Relaxed structures from a DFT study of the etch step SF6(g) → F (on 1 Ti) + SF5 (on 1 O) (SF6 breaking its S-F bond) on bare anatase TiO2(101)

They can include metastable forms and reference structures, such as a clean host or a free molecule. Learned potentials proposed many of the starting structures, and made any amorphous part.

A slab (F6O96STi48), relaxed in r2SCAN+rVV10 with the first 36 atoms held:
151
Lattice="11.3252 0 0 0 10.2475 0 0 0 30" pbc="T T F"
O 3.773 1.525 6
O 7.548 1.525 6
O 11.323 1.525 6
O 1.885 6.649 6
O 5.661 6.649 6
O 9.436 6.649 6
O 1.886 3.627 6.66
O 5.661 3.627 6.66
O 9.436 3.627 6.66
O 3.773 8.751 6.66
O 7.548 8.751 6.66
O 11.323 8.751 6.66
Ti 3.774 3.12 6.878
Ti 7.549 3.12 6.878
Ti 11.324 3.12 6.878
Ti 1.886 8.243 6.878
Ti 5.661 8.243 6.878
Ti 9.436 8.243 6.878
Ti 3.773 0.345 7.408
Ti 7.548 0.345 7.408
Ti 11.323 0.345 7.408
O 3.773 5.083 7.402
O 7.548 5.083 7.402
O 11.323 5.083 7.402
Ti 1.885 5.469 7.408
Ti 5.66 5.469 7.408
Ti 9.435 5.469 7.408
O 1.886 10.207 7.402
O 5.661 10.207 7.402
O 9.436 10.207 7.402
O 3.773 2.171 8.378
O 7.549 2.171 8.378
O 11.324 2.171 8.378
O 1.886 7.295 8.378
O 5.661 7.295 8.378
O 9.436 7.295 8.378
O 1.886 5.038 9.453
O 5.661 5.039 9.451
O 9.437 5.039 9.452
O 3.773 10.164 9.451
O 7.549 10.164 9.451
O 11.324 10.164 9.451
Ti -0.001 1.668 10.321
Ti 3.774 1.669 10.322
Ti 7.549 1.669 10.322
Ti 1.887 6.79 10.322
Ti 5.662 6.792 10.322
Ti 9.437 6.792 10.322
O 1.886 2.069 10.371
O 5.661 2.069 10.371
O 9.436 2.069 10.371
O -0.001 7.192 10.371
O 3.773 7.192 10.371
O 7.549 7.192 10.37
O -0.001 3.564 10.944
O 3.774 3.564 10.944
O 7.549 3.564 10.944
O 1.886 8.688 10.942
O 5.661 8.688 10.942
O 9.437 8.688 10.942
Ti 1.886 3.949 10.994
Ti 5.661 3.951 10.99
Ti 9.437 3.95 10.991
Ti 3.773 9.074 10.989
Ti 7.549 9.073 10.989
Ti 11.324 9.073 10.99
O 0 0.607 11.845
O 3.773 0.608 11.845
O 7.549 0.607 11.844
O 1.886 5.729 11.846
O 5.662 5.731 11.844
O 9.436 5.731 11.845
O 1.887 3.521 12.966
O 5.66 3.525 12.96
O 9.439 3.525 12.961
O -0.001 8.649 12.959
O 3.773 8.649 12.958
O 7.549 8.648 12.958
Ti -0.001 0.184 13.813
Ti 3.773 0.184 13.812
Ti 7.549 0.185 13.811
Ti 1.886 5.303 13.814
Ti 5.663 5.308 13.814
Ti 9.437 5.307 13.815
O 1.887 0.57 13.864
O 5.661 0.571 13.86
O 9.437 0.571 13.86
O -0.001 5.692 13.862
O 3.773 5.693 13.86
O 7.549 5.693 13.861
O -0.001 2.063 14.443
O 3.774 2.063 14.444
O 7.549 2.065 14.43
O 1.886 7.187 14.434
O 5.662 7.188 14.434
O 9.437 7.188 14.435
Ti 1.886 2.463 14.497
Ti 5.66 2.466 14.483
Ti 9.436 2.465 14.484
Ti -0.001 7.588 14.482
Ti 3.773 7.586 14.479
Ti 7.549 7.591 14.482
O 3.776 9.34 15.348
O 7.55 9.342 15.35
O 11.323 9.341 15.349
O 1.887 4.218 15.356
O 5.661 4.22 15.353
O 9.436 4.22 15.353
O 1.885 1.964 16.447
O 5.676 1.97 16.429
O 9.428 1.969 16.43
O -0.001 7.09 16.429
O 3.774 7.089 16.426
O 7.549 7.089 16.431
Ti 1.886 3.795 17.398
Ti 5.66 3.796 17.397
Ti 9.437 3.797 17.396
O 3.774 4.186 17.392
O 7.548 4.186 17.395
O 11.324 4.188 17.391
Ti 0.001 8.923 17.389
Ti 3.774 8.924 17.382
Ti 7.55 8.916 17.395
O 1.887 9.315 17.384
O 5.665 9.307 17.385
O 9.436 9.308 17.385
Ti 5.667 1.017 17.924
Ti 9.434 1.018 17.927
Ti 0 6.146 17.931
Ti 3.773 6.147 17.929
Ti 7.548 6.141 17.931
Ti 1.886 1.019 17.958
O 3.784 0.518 18.129
O 11.317 0.518 18.14
O 7.55 0.51 18.16
O 1.887 5.641 18.156
O 5.66 5.639 18.157
O 9.437 5.639 18.157
O 1.885 2.632 18.814
O 5.655 2.616 18.805
O 9.439 2.618 18.804
O 0.003 7.749 18.802
O 3.771 7.749 18.798
O 7.549 7.742 18.806
F 1.878 0.02 20.269
F 3.541 1.353 20.977
F 3.634 9.42 21.354
S 2.605 0.309 21.677
F 1.556 1.439 21.961
F 1.651 9.504 22.344
F 3.3 0.58 23.055

A slab (F6O96STi48), relaxed in r2SCAN+rVV10 with the first 36 atoms held:
151
Lattice="11.3252 0 0 0 10.2475 0 0 0 30" pbc="T T F"
O 3.773 1.525 6
O 7.548 1.525 6
O 11.323 1.525 6
O 1.885 6.649 6
O 5.661 6.649 6
O 9.436 6.649 6
O 1.886 3.627 6.66
O 5.661 3.627 6.66
O 9.436 3.627 6.66
O 3.773 8.751 6.66
O 7.548 8.751 6.66
O 11.323 8.751 6.66
Ti 3.774 3.12 6.878
Ti 7.549 3.12 6.878
Ti 11.324 3.12 6.878
Ti 1.886 8.243 6.878
Ti 5.661 8.243 6.878
Ti 9.436 8.243 6.878
Ti 3.773 0.345 7.408
Ti 7.548 0.345 7.408
Ti 11.323 0.345 7.408
O 3.773 5.083 7.402
O 7.548 5.083 7.402
O 11.323 5.083 7.402
Ti 1.885 5.469 7.408
Ti 5.66 5.469 7.408
Ti 9.435 5.469 7.408
O 1.886 10.207 7.402
O 5.661 10.207 7.402
O 9.436 10.207 7.402
O 3.773 2.171 8.378
O 7.549 2.171 8.378
O 11.324 2.171 8.378
O 1.886 7.295 8.378
O 5.661 7.295 8.378
O 9.436 7.295 8.378
O 1.886 5.039 9.453
O 5.661 5.039 9.451
O 9.436 5.039 9.451
O 3.773 10.164 9.451
O 7.548 10.164 9.451
O 11.323 10.164 9.451
Ti 3.773 1.669 10.322
Ti 7.548 1.669 10.322
Ti 11.324 1.669 10.322
Ti 1.886 6.79 10.322
Ti 5.661 6.792 10.322
Ti 9.436 6.792 10.322
O 1.886 2.068 10.371
O 5.661 2.069 10.371
O 9.436 2.069 10.371
O 3.773 7.192 10.371
O 7.548 7.192 10.371
O 11.324 7.192 10.371
O 3.773 3.564 10.945
O 7.548 3.564 10.945
O 11.324 3.564 10.945
O 1.886 8.688 10.942
O 5.661 8.688 10.942
O 9.436 8.688 10.942
Ti 1.886 3.949 10.995
Ti 5.661 3.95 10.991
Ti 9.436 3.951 10.991
Ti -0.001 9.073 10.99
Ti 3.773 9.073 10.99
Ti 7.548 9.074 10.989
O -0.001 0.608 11.845
O 3.773 0.607 11.845
O 7.549 0.607 11.844
O 1.886 5.729 11.846
O 5.661 5.731 11.845
O 9.436 5.731 11.845
O 1.886 3.522 12.966
O 5.659 3.526 12.961
O 9.438 3.525 12.961
O -0.001 8.649 12.958
O 3.773 8.649 12.958
O 7.548 8.649 12.959
Ti 3.773 0.185 13.812
Ti 7.548 0.184 13.812
Ti 11.324 0.185 13.812
Ti 1.886 5.303 13.815
Ti 5.661 5.307 13.815
Ti 9.436 5.307 13.815
O 1.886 0.571 13.864
O 5.661 0.571 13.86
O 9.436 0.571 13.86
O -0.001 5.693 13.86
O 3.773 5.692 13.861
O 7.548 5.693 13.861
O 3.773 2.063 14.443
O 7.548 2.066 14.43
O 11.324 2.063 14.444
O 1.886 7.187 14.435
O 5.661 7.188 14.435
O 9.436 7.188 14.435
Ti 1.886 2.463 14.498
Ti 5.661 2.465 14.484
Ti 9.436 2.466 14.484
Ti -0.001 7.587 14.479
Ti 3.773 7.588 14.481
Ti 7.548 7.59 14.483
O 3.775 9.341 15.349
O 7.548 9.342 15.35
O 11.322 9.34 15.348
O 1.886 4.219 15.356
O 5.661 4.22 15.353
O 9.437 4.22 15.353
O 1.888 1.965 16.447
O 5.672 1.969 16.429
O 9.422 1.97 16.429
O 3.773 7.091 16.429
O 7.549 7.089 16.431
O 11.324 7.089 16.427
Ti 1.887 3.795 17.398
Ti 5.66 3.797 17.397
Ti 9.438 3.796 17.397
O 3.774 4.188 17.392
O 7.549 4.186 17.395
O 11.324 4.187 17.392
Ti -0.001 8.924 17.383
Ti 3.772 8.924 17.388
Ti 7.548 8.916 17.395
O 1.886 9.315 17.384
O 5.663 9.308 17.385
O 9.433 9.307 17.385
Ti 5.665 1.018 17.927
Ti 9.432 1.017 17.924
Ti 0 6.147 17.93
Ti 3.773 6.147 17.931
Ti 7.549 6.141 17.931
Ti 1.887 1.019 17.958
O 3.781 0.519 18.139
O 11.314 0.518 18.129
O 7.548 0.51 18.161
O 1.886 5.641 18.157
O 5.661 5.639 18.156
O 9.437 5.639 18.157
O 1.888 2.632 18.815
O 5.658 2.618 18.804
O 9.443 2.616 18.805
O 3.77 7.749 18.802
O 7.548 7.742 18.806
O 0.001 7.75 18.799
F 1.904 0.019 20.263
F 0.227 1.33 20.978
F 0.223 9.414 21.456
S 1.225 0.349 21.686
F 2.245 1.524 21.876
F 2.239 9.607 22.359
F 0.575 0.66 23.077

A slab (F6O96STi48), relaxed in r2SCAN+rVV10 with the first 36 atoms held:
151
Lattice="11.3252 0 0 0 10.2475 0 0 0 30" pbc="T T F"
O 3.773 1.525 6
O 7.548 1.525 6
O 11.323 1.525 6
O 1.885 6.649 6
O 5.661 6.649 6
O 9.436 6.649 6
O 1.886 3.627 6.66
O 5.661 3.627 6.66
O 9.436 3.627 6.66
O 3.773 8.751 6.66
O 7.548 8.751 6.66
O 11.323 8.751 6.66
Ti 3.774 3.12 6.878
Ti 7.549 3.12 6.878
Ti 11.324 3.12 6.878
Ti 1.886 8.243 6.878
Ti 5.661 8.243 6.878
Ti 9.436 8.243 6.878
Ti 3.773 0.345 7.408
Ti 7.548 0.345 7.408
Ti 11.323 0.345 7.408
O 3.773 5.083 7.402
O 7.548 5.083 7.402
O 11.323 5.083 7.402
Ti 1.885 5.469 7.408
Ti 5.66 5.469 7.408
Ti 9.435 5.469 7.408
O 1.886 10.207 7.402
O 5.661 10.207 7.402
O 9.436 10.207 7.402
O 3.773 2.171 8.378
O 7.549 2.171 8.378
O 11.324 2.171 8.378
O 1.886 7.295 8.378
O 5.661 7.295 8.378
O 9.436 7.295 8.378
O 1.886 5.038 9.453
O 5.661 5.039 9.452
O 9.436 5.039 9.452
O 3.774 10.164 9.451
O 7.549 10.163 9.451
O 11.324 10.164 9.451
Ti 3.774 1.669 10.322
Ti 7.549 1.668 10.322
Ti 11.324 1.669 10.322
Ti 1.887 6.789 10.322
Ti 5.661 6.792 10.322
Ti 9.436 6.792 10.322
O 1.886 2.068 10.371
O 5.662 2.069 10.371
O 9.437 2.069 10.371
O -0.001 7.191 10.371
O 3.774 7.191 10.371
O 7.549 7.192 10.371
O -0.001 3.564 10.945
O 3.774 3.564 10.945
O 7.549 3.564 10.945
O 1.887 8.688 10.942
O 5.661 8.688 10.942
O 9.437 8.688 10.942
Ti 1.887 3.949 10.995
Ti 5.661 3.95 10.991
Ti 9.437 3.95 10.991
Ti 0 9.073 10.989
Ti 3.774 9.073 10.99
Ti 7.549 9.073 10.989
O 0 0.607 11.845
O 3.774 0.607 11.845
O 7.549 0.606 11.844
O 1.887 5.729 11.846
O 5.662 5.731 11.845
O 9.437 5.731 11.845
O 1.887 3.521 12.966
O 5.66 3.525 12.96
O 9.439 3.525 12.961
O 0 8.648 12.958
O 3.774 8.648 12.958
O 7.549 8.648 12.959
Ti 0 0.185 13.811
Ti 3.774 0.184 13.813
Ti 7.55 0.183 13.812
Ti 1.887 5.303 13.815
Ti 5.662 5.307 13.814
Ti 9.437 5.307 13.814
O 1.887 0.571 13.863
O 5.662 0.57 13.86
O 9.438 0.57 13.86
O 0 5.692 13.861
O 3.774 5.692 13.862
O 7.55 5.693 13.861
O -0.001 2.062 14.445
O 3.775 2.063 14.442
O 7.549 2.065 14.429
O 1.887 7.187 14.435
O 5.662 7.188 14.435
O 9.437 7.188 14.434
Ti 1.887 2.462 14.497
Ti 5.663 2.465 14.484
Ti 9.437 2.466 14.484
Ti 0 7.587 14.48
Ti 3.774 7.588 14.481
Ti 7.549 7.589 14.483
O 3.776 9.341 15.349
O 11.324 9.34 15.348
O 1.887 4.218 15.357
O 5.663 4.219 15.353
O 9.438 4.22 15.353
O 7.549 9.342 15.35
O 1.891 1.964 16.445
O 5.673 1.969 16.429
O 9.421 1.97 16.428
O 0 7.089 16.427
O 3.774 7.09 16.429
O 7.551 7.088 16.431
Ti 1.889 3.795 17.398
Ti 5.663 3.796 17.396
Ti 9.442 3.796 17.398
O 0 4.187 17.392
O 3.775 4.187 17.392
O 7.551 4.185 17.396
Ti 0.001 8.925 17.381
Ti 3.775 8.923 17.389
Ti 7.55 8.915 17.395
O 1.888 9.314 17.383
O 5.664 9.307 17.384
O 9.434 9.306 17.384
Ti 5.666 1.018 17.927
Ti 9.432 1.017 17.924
Ti 0.001 6.148 17.931
Ti 3.774 6.145 17.931
Ti 7.551 6.141 17.931
Ti 1.889 1.018 17.955
O 3.783 0.518 18.139
O 11.316 0.519 18.124
O 7.549 0.508 18.163
O 1.888 5.641 18.158
O 5.663 5.638 18.156
O 9.439 5.638 18.159
O 1.888 2.63 18.814
O 5.66 2.618 18.804
O 9.447 2.615 18.805
O 3.773 7.748 18.802
O 7.55 7.741 18.806
O 0.003 7.752 18.799
F 1.89 0.01 20.26
F 0.199 1.31 20.961
F 0.246 9.41 21.508
S 1.228 0.372 21.683
F 2.227 1.572 21.818
F 2.272 9.672 22.371
F 0.593 0.716 23.074
